Relaxed surfaces of Ba2CdAs2 (Cmc21)

Miller indices refer to the conventional cell with roughly a = 4.6 Å, b = 17.4 Å, c = 8.1 Å. A slab's termination, or an adsorbate's site, needn't be the most stable one. Unless it was free, the lattice is the bulk crystal's, which may come from another functional.

A (100) slab (32 As, 32 Ba and 16 Cd atoms), relaxed in r2SCAN+rVV10 with the first 20 atoms held:
80
Lattice="7.9316 0 0 0 17.0954 0 0 0 31.6958" pbc="T T F"
As 1.582 1.013 14.713
Cd 6.75 1.609 14.713
Ba 5.284 5.062 14.713
As 2.155 5.591 14.713
Ba 7.92 7.861 14.713
Ba 3.955 9.234 14.713
As 6.121 11.504 14.713
Ba 1.318 12.033 14.713
Cd 2.785 15.486 14.713
As 5.548 16.082 14.713
Ba 3.955 0.686 16.983
As 6.121 2.957 16.983
Ba 1.318 3.486 16.983
Cd 2.785 6.938 16.983
As 5.548 7.535 16.983
As 1.582 9.561 16.983
Cd 6.75 10.157 16.983
Ba 5.284 13.61 16.983
As 2.155 14.139 16.983
Ba 7.92 16.409 16.983
Cd 5.073 8.542 6.829
Cd 1.107 8.553 6.829
As 7.036 6.962 7.039
As 3.07 10.133 7.039
As 6.132 2.656 7.681
Ba 0.934 4.204 7.734
Ba 4.899 12.891 7.734
As 2.166 14.439 7.681
Ba 3.858 0.47 7.764
Ba 7.824 16.626 7.764
As 1.594 1.144 9.949
Ba 5.215 4.903 9.943
Ba 1.249 12.193 9.943
As 5.56 15.951 9.949
Cd 6.702 1.671 10.063
As 2.165 5.82 10.094
Ba 7.835 8.053 10.124
Ba 3.869 9.043 10.124
As 6.131 11.276 10.094
Cd 2.736 15.425 10.063
Ba 3.944 0.608 12.34
Ba 1.311 3.554 12.327
Ba 5.277 13.541 12.327
Ba 7.909 16.487 12.34
As 6.087 2.927 12.388
Cd 2.765 6.911 12.447
As 5.579 7.459 12.364
As 1.613 9.637 12.364
Cd 6.731 10.184 12.447
As 2.121 14.168 12.388
Cd 6.731 1.637 19.248
Cd 2.765 15.459 19.248
As 1.613 1.089 19.332
As 2.121 5.621 19.308
As 6.087 11.475 19.308
As 5.579 16.007 19.332
Ba 5.277 4.994 19.369
Ba 7.909 7.939 19.356
Ba 3.944 9.156 19.356
Ba 1.311 12.102 19.369
Ba 3.869 0.495 21.572
As 6.131 2.728 21.602
Cd 2.736 6.877 21.633
Cd 6.702 10.218 21.633
As 2.165 14.368 21.602
Ba 7.835 16.601 21.572
As 5.56 7.404 21.746
As 1.594 9.692 21.746
Ba 1.249 3.645 21.753
Ba 5.215 13.451 21.753
Ba 7.824 8.078 23.932
Ba 3.858 9.017 23.932
Ba 4.899 4.343 23.962
As 2.166 5.891 24.015
As 6.132 11.204 24.015
Ba 0.934 12.752 23.962
As 3.07 1.586 24.657
As 7.036 15.51 24.657
Cd 1.107 0.005 24.867
Cd 5.073 17.09 24.867
